Relaxed crystal structures

Y2N (P-3m1), relaxed in r2SCAN:
{"group": "P-3m1", "cell": {"a": 3.518, "c": 5.911}, "sites": [["Y", "2d", "1/3", "2/3", 0.2249], ["N", "1a", 0, 0, 0]]}
